Relaxed structures: Pnma ZrPtGe(100) on Pm-3m YAg(110)

3 cells of ZrPtGe(100) on 5 of YAg(110), with [011] along [1-1-2]; the film is strained by +2.6% and −2.1% in the plane and +0.0% along its normal. The learned potential PET-MAD placed the film on the substrate, for up to three pairs of terminations. DFT then relaxed up to 6 Å on each side of the interface, with the rest of the substrate held and the rest of the film rigid, and the same atoms of each slab alone.

The interface (25 Ag, 24 Ge, 24 Pt, 25 Y and 24 Zr atoms), relaxed in r2SCAN+rVV10:
122
Lattice="-7.22 5.1053 0 -3.61 -10.2106 0 0 0 38.4" pbc="T T F"
Y -7.219 -5.108 7.096
Y -3.609 -5.108 7.096
Y -7.219 -0.003 7.096
Y -3.609 -0.003 7.096
Y -7.219 5.102 7.096
Ag -5.416 -7.662 7.312
Ag -9.026 -2.556 7.312
Ag -5.416 -2.556 7.312
Ag -1.806 -2.556 7.312
Ag -5.416 2.549 7.312
Ag -9.024 -5.109 9.569
Ag -5.414 -5.109 9.569
Ag -9.024 -0.004 9.569
Ag -5.414 -0.004 9.569
Ag -1.804 -0.004 9.569
Y -3.611 -7.663 9.677
Y -7.221 -2.558 9.677
Y -3.611 -2.558 9.677
Y -7.221 2.548 9.677
Y -3.611 2.548 9.677
Ag -5.415 -7.658 12.209
Y -7.22 -5.105 12.209
Y -3.61 -5.105 12.209
Ag -9.025 -2.553 12.209
Ag -5.415 -2.553 12.209
Ag -1.805 -2.553 12.209
Y -7.22 0 12.209
Y -3.61 0 12.209
Y 0 0 12.209
Ag -5.415 2.553 12.209
Ag -1.853 0.077 14.548
Y -7.206 2.422 14.546
Y -3.668 -7.56 14.71
Y -3.509 -2.5 14.724
Y -7.216 -7.615 14.783
Y -7.169 -2.584 14.829
Ag -9.02 -5.067 14.888
Ag -5.428 -5.049 14.906
Ag -8.962 -0.066 15.062
Ag -5.399 -0.024 15.157
Ag -9.255 -2.88 17.025
Ag -1.492 -2.945 17.027
Ag -5.738 2.574 16.986
Ag -5.052 -2.218 17.106
Y -0.376 -0.186 17.079
Ag -5.126 -7.54 17.485
Y -3.606 -4.862 17.575
Y -7.355 -5.361 17.656
Y -7.378 -0.566 17.931
Y -3.834 0.604 17.879
Pt -2.673 -1.676 19.243
Pt -6.232 -3.449 19.38
Pt -9.819 -5.08 19.471
Ge -8.721 -2.857 19.548
Ge -1.534 0.528 19.628
Ge -5.154 2.854 19.606
Ge -5.123 -5.747 19.746
Ge -1.543 -3.853 19.652
Ge -5.128 -1.251 19.726
Pt -6.364 0.86 20.45
Pt -6.428 -7.694 20.488
Pt -2.68 -5.931 20.48
Zr -7.66 3.4 21.142
Zr -7.583 -5.111 21.227
Zr -3.998 -3.406 21.19
Zr -3.577 -8.462 21.55
Zr -7.198 -1.71 21.597
Zr -3.573 -0.019 21.603
Pt -4.916 -5.937 22.39
Pt -8.504 0.88 22.412
Pt -4.946 2.595 22.392
Ge -6.087 -8.047 23.047
Ge -6.06 0.467 23.049
Ge -2.456 -6.33 23.054
Ge -9.701 -5.475 23.074
Ge -6.056 -3.775 23.113
Ge -2.45 -2.089 23.099
Pt -8.524 -3.367 23.73
Pt -1.288 0.04 23.736
Pt -4.898 -1.661 23.767
Zr -7.188 -5.98 24.554
Zr -3.578 -4.279 24.554
Zr -7.188 2.529 24.554
Zr -4.035 -7.6 24.919
Zr -7.645 -0.793 24.919
Zr -4.035 0.909 24.919
Pt -9.913 -5.11 25.704
Pt -6.303 -3.409 25.704
Pt -2.693 -1.707 25.704
Ge -5.142 -5.538 26.438
Ge -1.532 -3.836 26.438
Ge -8.751 -2.984 26.374
Ge -5.141 -1.282 26.374
Ge -1.531 0.419 26.374
Ge -5.142 2.971 26.438
Pt -6.303 -7.667 27.018
Pt -2.692 -5.965 27.018
Pt -6.303 0.842 27.018
Zr -7.655 -5.018 27.955
Zr -4.045 -3.316 27.955
Zr -7.655 3.491 27.955
Zr -3.57 -8.536 28.242
Zr -7.18 -1.729 28.242
Zr -3.57 -0.027 28.242
Pt -4.962 -5.837 29.02
Pt -8.572 0.97 29.02
Pt -4.962 2.672 29.02
Ge -6.106 -7.98 29.553
Ge -2.497 -6.279 29.553
Ge -6.106 0.528 29.553
Ge -9.732 -5.427 30.067
Ge -6.122 -3.725 30.067
Ge -2.511 -2.023 30.067
Pt -8.582 -3.268 30.422
Pt -4.972 -1.566 30.422
Pt -1.362 0.135 30.422
Zr -7.203 -5.993 31.073
Zr -3.593 -4.292 31.073
Zr -7.203 2.515 31.073
Zr -3.974 -7.706 31.317
Zr -7.584 -0.899 31.317
Zr -3.974 0.803 31.317

The strained slab of Pnma ZrPtGe(100) alone (24 Ge, 24 Pt and 24 Zr atoms), relaxed in r2SCAN+rVV10:
72
Lattice="-7.22 5.1053 0 -3.61 -10.2106 0 0 0 25.6" pbc="T T F"
Pt -9.866 -5.164 6.856
Pt -6.256 -3.462 6.856
Ge -8.776 -2.906 6.931
Pt -2.646 -1.76 6.856
Ge -5.166 -1.204 6.931
Ge -1.556 0.498 6.931
Ge -5.056 -5.69 7.218
Ge -1.446 -3.988 7.218
Ge -5.056 2.819 7.218
Pt -6.302 -7.677 7.971
Pt -2.692 -5.975 7.971
Pt -6.302 0.832 7.971
Zr -7.626 -5.072 8.594
Zr -4.016 -3.37 8.594
Zr -7.626 3.437 8.594
Zr -3.57 -8.546 8.957
Zr -7.18 -1.739 8.957
Zr -3.57 -0.037 8.957
Pt -4.91 -5.912 9.866
Pt -8.52 0.895 9.866
Pt -4.91 2.597 9.866
Ge -6.055 -8.061 10.483
Ge -2.445 -6.359 10.483
Ge -9.681 -5.479 10.535
Ge -6.071 -3.777 10.535
Ge -2.461 -2.075 10.535
Ge -6.055 0.448 10.483
Pt -8.515 -3.372 11.217
Pt -4.905 -1.671 11.217
Pt -1.295 0.031 11.217
Zr -7.176 -5.994 11.995
Zr -3.566 -4.292 11.995
Zr -7.176 2.515 11.995
Zr -4.023 -7.614 12.359
Zr -7.633 -0.806 12.359
Zr -4.023 0.895 12.359
Pt -9.901 -5.124 13.144
Pt -6.291 -3.422 13.144
Pt -2.681 -1.721 13.144
Ge -8.739 -2.998 13.815
Ge -5.129 -1.296 13.815
Ge -1.519 0.406 13.815
Ge -5.129 -5.551 13.878
Ge -1.519 -3.85 13.878
Ge -5.129 2.958 13.878
Pt -6.29 -7.68 14.459
Pt -2.68 -5.978 14.459
Pt -6.29 0.829 14.459
Zr -7.643 -5.031 15.396
Zr -4.033 -3.33 15.396
Zr -7.643 3.477 15.396
Zr -3.558 -8.55 15.682
Zr -7.168 -1.743 15.682
Zr -3.558 -0.041 15.682
Pt -4.949 -5.85 16.46
Pt -8.559 0.957 16.46
Pt -4.949 2.658 16.46
Ge -6.094 -7.994 16.994
Ge -2.484 -6.292 16.994
Ge -6.094 0.515 16.994
Ge -9.719 -5.44 17.507
Ge -6.109 -3.739 17.507
Ge -2.499 -2.037 17.507
Pt -8.57 -3.282 17.863
Pt -4.96 -1.58 17.863
Pt -1.35 0.122 17.863
Zr -7.191 -6.007 18.513
Zr -3.581 -4.305 18.513
Zr -7.191 2.502 18.513
Zr -3.962 -7.72 18.758
Zr -7.572 -0.913 18.758
Zr -3.962 0.789 18.758

The interface (25 Ag, 24 Ge, 24 Pt, 25 Y and 24 Zr atoms), relaxed in r2SCAN+rVV10:
122
Lattice="-7.22 5.1053 0 -3.61 -10.2106 0 0 0 38.4" pbc="T T F"
Y -7.219 -5.108 6.975
Y -3.609 -5.108 6.975
Y -7.219 -0.003 6.975
Y -3.609 -0.003 6.975
Y -7.219 5.102 6.975
Ag -5.416 -7.662 7.191
Ag -9.026 -2.556 7.191
Ag -5.416 -2.556 7.191
Ag -1.806 -2.556 7.191
Ag -5.416 2.549 7.191
Ag -9.024 -5.109 9.448
Ag -5.414 -5.109 9.448
Ag -9.024 -0.004 9.448
Ag -5.414 -0.004 9.448
Ag -1.804 -0.004 9.448
Y -3.611 -7.663 9.555
Y -7.221 -2.558 9.555
Y -3.611 -2.558 9.555
Y -7.221 2.548 9.555
Y -3.611 2.548 9.555
Ag -5.415 -7.658 12.088
Y -7.22 -5.105 12.088
Y -3.61 -5.105 12.088
Ag -9.025 -2.553 12.088
Ag -5.415 -2.553 12.088
Ag -1.805 -2.553 12.088
Y -7.22 0 12.088
Y -3.61 0 12.088
Y 0 0 12.088
Ag -5.415 2.553 12.088
Ag -9.014 -4.978 14.33
Ag -1.796 -5.072 14.401
Ag -5.582 -5.258 14.534
Y -3.511 -7.638 14.71
Y -7.103 -2.545 14.705
Y -3.474 -2.499 14.663
Ag -5.4 -0.015 14.723
Y -3.521 2.343 14.652
Y -7.066 2.704 14.7
Ag -1.688 -0.039 14.876
Y -3.965 -5.007 16.94
Y -7.999 -5.308 16.968
Y -7.613 0.178 16.954
Ag -5.165 1.863 17.136
Ag -1.451 -2.127 17.201
Ag -5.791 -7.258 17.264
Ag -8.926 -2.485 17.294
Ag -6.082 -2.715 17.636
Y -4.095 -9.566 17.767
Y -3.993 -0.717 17.754
Zr -6.267 3.135 19.339
Zr -6.095 -5.059 19.491
Zr -2.675 -3.51 19.468
Pt -8.981 -4.433 19.555
Zr -3.1 -6.789 19.656
Zr -3.103 1.801 19.73
Zr -6.632 -0.193 19.866
Pt -1.662 -0.936 20.016
Pt -5.307 -2.648 20.47
Ge -4.113 -9.07 20.886
Ge -7.854 -2.462 20.941
Ge -4.055 -0.529 20.903
Ge -7.888 -6.329 21.12
Ge -7.808 2.012 21.198
Ge -4.131 -4.832 21.332
Pt -5.361 -6.969 21.816
Pt -8.878 -0.185 21.823
Pt -5.279 1.611 21.843
Zr -6.65 -4.346 22.65
Zr -3.037 -2.602 22.616
Zr -6.666 4.198 22.573
Zr -9.853 -2.693 22.911
Zr -6.174 -0.991 22.909
Zr -2.606 0.707 22.906
Pt -7.533 -6.888 23.774
Pt -3.921 -5.175 23.839
Pt -7.542 1.633 23.756
Ge -5.088 -7.314 24.407
Ge -8.675 -0.513 24.398
Ge -5.083 1.194 24.406
Ge -8.714 -4.738 24.465
Ge -5.092 -3.025 24.493
Ge -1.476 -1.327 24.475
Pt -3.929 -9.432 25.141
Pt -7.539 -2.625 25.141
Pt -3.929 -0.924 25.141
Zr -6.197 -5.242 25.921
Zr -2.587 -3.541 25.921
Zr -6.197 3.267 25.921
Zr -3.044 -6.862 26.286
Zr -6.654 -0.055 26.286
Zr -3.044 1.647 26.286
Pt -8.921 -4.388 27.079
Pt -5.311 -2.687 27.079
Pt -1.701 -0.985 27.079
Ge -4.136 -9.086 27.721
Ge -7.746 -2.279 27.721
Ge -4.136 -0.577 27.721
Ge -7.763 -6.509 27.774
Ge -4.153 -4.807 27.774
Ge -7.763 2 27.774
Pt -5.303 -6.954 28.438
Pt -8.913 -0.147 28.438
Pt -5.303 1.554 28.438
Zr -6.611 -4.376 29.341
Zr -3.001 -2.674 29.341
Zr -6.611 4.133 29.341
Zr -9.843 -2.621 29.688
Zr -6.233 -0.919 29.688
Zr -2.623 0.782 29.688
Pt -7.543 -6.885 30.246
Pt -3.933 -5.184 30.246
Pt -7.543 1.624 30.246
Ge -5.154 -7.197 31.146
Ge -8.764 -0.39 31.146
Ge -5.154 1.312 31.146
Pt -3.921 -9.489 31.32
Pt -7.531 -2.682 31.32
Pt -3.921 -0.98 31.32
Ge -8.638 -4.915 31.446
Ge -5.028 -3.214 31.446
Ge -1.418 -1.512 31.446

The strained slab of Pnma ZrPtGe(100) alone (24 Ge, 24 Pt and 24 Zr atoms), relaxed in r2SCAN+rVV10:
72
Lattice="-7.22 5.1053 0 -3.61 -10.2106 0 0 0 25.6" pbc="T T F"
Zr -6.386 -4.898 6.782
Zr -2.777 -3.195 6.782
Zr -6.386 3.611 6.781
Zr -2.969 -6.874 7.076
Zr -6.577 -0.067 7.076
Zr -2.969 1.635 7.076
Pt -8.918 -4.308 7.659
Pt -5.308 -2.606 7.659
Pt -1.698 -0.904 7.659
Ge -4.128 -9.03 8.282
Ge -7.738 -2.223 8.282
Ge -4.127 -0.521 8.282
Ge -7.768 -6.508 8.437
Ge -4.159 -4.806 8.437
Ge -7.768 2.001 8.436
Pt -5.307 -6.906 9.145
Pt -8.917 -0.099 9.144
Pt -5.307 1.603 9.145
Zr -6.642 -4.3 9.92
Zr -3.032 -2.599 9.92
Zr -6.642 4.209 9.92
Zr -9.797 -2.674 10.265
Zr -6.187 -0.972 10.265
Zr -2.577 0.73 10.265
Pt -7.53 -6.855 11.045
Pt -3.92 -5.154 11.045
Pt -7.53 1.653 11.044
Ge -5.078 -7.277 11.721
Ge -8.688 -0.47 11.721
Ge -5.078 1.232 11.721
Ge -8.686 -4.721 11.793
Ge -5.076 -3.02 11.793
Ge -1.466 -1.318 11.793
Pt -3.923 -9.404 12.449
Pt -7.533 -2.597 12.449
Pt -3.923 -0.895 12.449
Zr -6.191 -5.214 13.229
Zr -2.581 -3.512 13.229
Zr -6.191 3.295 13.229
Zr -3.038 -6.833 13.594
Zr -6.648 -0.026 13.594
Zr -3.038 1.675 13.594
Pt -8.915 -4.36 14.387
Pt -5.305 -2.658 14.387
Pt -1.695 -0.956 14.387
Ge -4.13 -9.057 15.029
Ge -7.74 -2.25 15.029
Ge -4.13 -0.548 15.029
Ge -7.757 -6.48 15.082
Ge -4.147 -4.779 15.082
Ge -7.757 2.029 15.082
Pt -5.297 -6.926 15.746
Pt -8.907 -0.119 15.746
Pt -5.297 1.583 15.746
Zr -6.605 -4.348 16.649
Zr -2.995 -2.646 16.649
Zr -6.605 4.161 16.649
Zr -9.837 -2.593 16.996
Zr -6.227 -0.891 16.996
Zr -2.617 0.811 16.996
Pt -7.537 -6.857 17.554
Pt -3.927 -5.155 17.554
Pt -7.537 1.652 17.554
Ge -5.148 -7.169 18.454
Ge -8.758 -0.362 18.454
Ge -5.148 1.34 18.454
Pt -3.915 -9.46 18.628
Pt -7.525 -2.653 18.628
Pt -3.915 -0.951 18.628
Ge -8.632 -4.887 18.754
Ge -5.022 -3.185 18.754
Ge -1.412 -1.483 18.754

The interface (25 Ag, 24 Ge, 24 Pt, 25 Y and 24 Zr atoms), relaxed in r2SCAN+rVV10:
122
Lattice="-7.22 5.1053 0 -3.61 -10.2106 0 0 0 38.4" pbc="T T F"
Y -7.219 -5.108 6.865
Y -3.609 -5.108 6.865
Y -7.219 -0.003 6.865
Y -3.609 -0.003 6.865
Y -7.219 5.102 6.865
Ag -5.416 -7.662 7.081
Ag -9.026 -2.556 7.081
Ag -5.416 -2.556 7.081
Ag -1.806 -2.556 7.081
Ag -5.416 2.549 7.081
Ag -9.024 -5.109 9.338
Ag -5.414 -5.109 9.338
Ag -9.024 -0.004 9.338
Ag -5.414 -0.004 9.338
Ag -1.804 -0.004 9.338
Y -3.611 -7.663 9.445
Y -7.221 -2.558 9.445
Y -3.611 -2.558 9.445
Y -7.221 2.548 9.445
Y -3.611 2.548 9.445
Ag -5.415 -7.658 11.978
Y -7.22 -5.105 11.978
Y -3.61 -5.105 11.978
Ag -9.025 -2.553 11.978
Ag -5.415 -2.553 11.978
Ag -1.805 -2.553 11.978
Y -7.22 0 11.978
Y -3.61 0 11.978
Y 0 0 11.978
Ag -5.415 2.553 11.978
Ag -1.965 0.006 14.146
Y -3.499 -7.395 14.445
Ag -8.854 -5.094 14.372
Y -7.058 2.221 14.442
Y -7.099 -7.691 14.588
Ag -5.446 -4.941 14.619
Y -7.154 -2.407 14.586
Y -3.386 -2.566 14.786
Ag -8.842 -0.016 15.336
Ag -4.988 -0.003 15.549
Y -0.285 -0.041 16.247
Ag -5.519 -2.658 16.878
Ag -9.046 -2.623 17.039
Ag -5.775 2.648 16.966
Ag -4.748 -7.575 17.102
Y -7.43 -5.429 17.067
Ag -1.395 -2.72 17.281
Y -3.719 -5.015 17.608
Y -6.905 -0.031 18.111
Y -3.321 1.474 18.314
Zr -3.625 -1.802 18.916
Zr -10.575 -5.112 19.049
Zr -7.016 -3.364 19.166
Pt -5.806 -6.027 19.542
Pt -2.161 -4.262 19.803
Pt -5.811 2.444 19.787
Ge -8.511 -1.395 20.126
Ge -4.666 -8.117 20.212
Ge -8.199 -5.631 20.202
Ge -1.06 -2.134 20.215
Ge -4.617 -3.96 20.349
Ge -4.767 0.249 20.334
Pt -2.281 -0.037 21.012
Pt -9.483 -3.468 21.096
Pt -5.911 -1.797 21.073
Zr -3.549 -6.038 21.816
Zr -7.18 0.777 21.808
Zr -3.54 2.477 21.807
Zr -6.734 -4.402 22.22
Zr -3.1 -2.619 22.221
Zr -6.72 4.141 22.184
Pt -4.437 -8.576 22.974
Pt -8.042 -1.752 22.978
Pt -4.426 -0.05 22.992
Ge -9.206 -3.872 23.648
Ge -5.601 -2.172 23.648
Ge -1.977 -0.463 23.634
Ge -5.594 -6.444 23.694
Ge -1.996 -4.728 23.691
Ge -5.599 2.08 23.69
Pt -8.05 -6.012 24.375
Pt -4.44 -4.31 24.375
Pt -8.05 2.497 24.375
Zr -3.099 -6.927 25.155
Zr -6.709 -0.12 25.155
Zr -3.099 1.582 25.155
Zr -7.166 -3.441 25.52
Zr -3.556 -1.739 25.52
Zr -7.166 5.068 25.52
Pt -5.824 -6.057 26.305
Pt -2.214 -4.355 26.305
Pt -5.824 2.452 26.305
Ge -4.665 -8.198 27.019
Ge -8.266 -5.645 26.952
Ge -4.656 -3.943 26.952
Ge -1.046 -2.241 26.952
Ge -8.275 -1.391 27.019
Ge -4.665 0.311 27.019
Pt -9.443 -3.505 27.691
Pt -5.833 -1.803 27.691
Pt -2.223 -0.101 27.691
Zr -3.518 -6.05 28.492
Zr -7.128 0.757 28.492
Zr -3.518 2.459 28.492
Zr -6.748 -4.294 28.878
Zr -3.138 -2.592 28.878
Zr -6.748 4.215 28.878
Pt -4.422 -8.602 29.583
Pt -8.032 -1.795 29.583
Pt -4.422 -0.093 29.583
Pt -8.077 -6.079 30.532
Pt -4.467 -4.377 30.532
Ge -9.161 -3.914 30.508
Ge -5.551 -2.212 30.508
Ge -1.941 -0.51 30.508
Pt -8.077 2.43 30.532
Ge -5.659 -6.489 30.737
Ge -2.049 -4.787 30.737
Ge -5.659 2.02 30.737
Zr -3.201 -6.992 31.549
Zr -6.811 -0.185 31.549
Zr -3.201 1.517 31.549

The strained slab of Pnma ZrPtGe(100) alone (24 Ge, 24 Pt and 24 Zr atoms), relaxed in r2SCAN+rVV10:
72
Lattice="-7.22 5.1053 0 -3.61 -10.2106 0 0 0 25.6" pbc="T T F"
Zr -10.672 -5.117 6.606
Zr -7.063 -3.415 6.606
Zr -3.453 -1.713 6.605
Ge -8.213 -5.615 7.43
Ge -4.603 -3.914 7.428
Ge -0.993 -2.212 7.428
Pt -5.797 -6.017 7.621
Pt -2.188 -4.315 7.621
Pt -5.798 2.492 7.621
Ge -4.668 -8.163 7.667
Ge -8.278 -1.355 7.668
Ge -4.668 0.346 7.668
Pt -9.416 -3.478 8.501
Pt -5.805 -1.777 8.501
Pt -2.195 -0.075 8.501
Zr -3.492 -6.083 9.274
Zr -7.102 0.724 9.274
Zr -3.492 2.426 9.274
Zr -6.697 -4.351 9.654
Zr -3.087 -2.649 9.654
Zr -6.697 4.159 9.654
Pt -4.39 -8.584 10.425
Pt -8 -1.777 10.425
Pt -4.39 -0.075 10.425
Ge -9.17 -3.881 11.111
Ge -5.56 -2.18 11.111
Ge -1.95 -0.478 11.111
Ge -5.569 -6.437 11.174
Ge -1.959 -4.735 11.174
Ge -5.569 2.072 11.174
Pt -8.019 -6.02 11.833
Pt -4.409 -4.318 11.833
Pt -8.019 2.489 11.833
Zr -3.068 -6.935 12.613
Zr -6.678 -0.128 12.613
Zr -3.068 1.574 12.613
Zr -10.745 -5.151 12.978
Zr -7.134 -3.449 12.978
Zr -3.525 -1.747 12.978
Pt -5.793 -6.065 13.763
Pt -2.183 -4.363 13.763
Pt -5.793 2.444 13.763
Ge -8.235 -5.652 14.41
Ge -4.625 -3.951 14.41
Ge -1.015 -2.249 14.41
Ge -4.634 -8.206 14.477
Ge -8.244 -1.399 14.477
Ge -4.634 0.303 14.477
Pt -9.412 -3.513 15.149
Pt -5.802 -1.811 15.149
Pt -2.192 -0.109 15.149
Zr -3.487 -6.058 15.95
Zr -7.097 0.749 15.95
Zr -3.487 2.451 15.95
Zr -6.717 -4.302 16.336
Zr -3.107 -2.6 16.336
Zr -6.716 4.207 16.336
Pt -4.39 -8.61 17.041
Pt -8 -1.802 17.041
Pt -4.39 -0.101 17.041
Pt -8.046 -6.087 17.99
Pt -4.436 -4.385 17.99
Ge -9.129 -3.922 17.966
Ge -5.519 -2.22 17.966
Ge -1.909 -0.518 17.966
Pt -8.046 2.422 17.99
Ge -5.628 -6.497 18.195
Ge -2.018 -4.795 18.195
Ge -5.628 2.012 18.195
Zr -3.17 -7 19.007
Zr -6.78 -0.193 19.007
Zr -3.17 1.509 19.007
